Relaxed crystal structures

Mg2BeTa6O11 (P3m1), relaxed in r2SCAN:
{"group": "P3m1", "cell": {"a": 5.967, "c": 7.328}, "sites": [["Mg", "1a", 0, 0, 0], ["Be", "1b", "1/3", "2/3", 0.0714], ["Mg", "1c", "2/3", "1/3", 0.9247], ["Ta", "3d", 0.1545, 0.8455, 0.6537], ["Ta", "3d", 0.8461, 0.1539, 0.3405], ["O", "1b", "1/3", "2/3", 0.8414], ["O", "1c", "2/3", "1/3", 0.188], ["O", "3d", 0.5022, 0.4978, 0.5], ["O", "3d", 0.1709, 0.8291, 0.1649], ["O", "3d", 0.8432, 0.1568, 0.8281]]}

Mg3Ta3Nb3O11 (P3m1), relaxed in r2SCAN:
{"group": "P3m1", "cell": {"a": 6.047, "c": 7.467}, "sites": [["Mg", "1a", 0, 0, 0], ["Mg", "1b", "1/3", "2/3", 0.0761], ["Mg", "1c", "2/3", "1/3", 0.9249], ["Nb", "3d", 0.1542, 0.8458, 0.6542], ["Ta", "3d", 0.8465, 0.1535, 0.3492], ["O", "1b", "1/3", "2/3", 0.8132], ["O", "1c", "2/3", "1/3", 0.1914], ["O", "3d", 0.5016, 0.4984, 0.4963], ["O", "3d", 0.156, 0.844, 0.174], ["O", "3d", 0.8438, 0.1562, 0.8281]]}

YbMg2Nb6O11 (P-3m1), relaxed in r2SCAN:
{"group": "P-3m1", "cell": {"a": 6.068, "c": 7.695}, "sites": [["Yb", "1a", 0, 0, 0], ["Mg", "2d", "1/3", "2/3", 0.0772], ["Nb", "6i", 0.155, 0.845, 0.6477], ["O", "2d", "1/3", "2/3", 0.8132], ["O", "3f", 0.5, 0, 0.5], ["O", "6i", 0.1626, 0.8374, 0.1867]]}

Mg2Ir3Ge5 (I-43m), relaxed in r2SCAN:
{"group": "I-43m", "cell": {"a": 8.751}, "sites": [["Mg", "8c", 0.7974, 0.7974, 0.7974], ["Ir", "12e", 0.3452, 0, 0], ["Ge", "12d", 0.25, 0.5, 0], ["Ge", "8c", 0.1115, 0.1115, 0.1115]]}
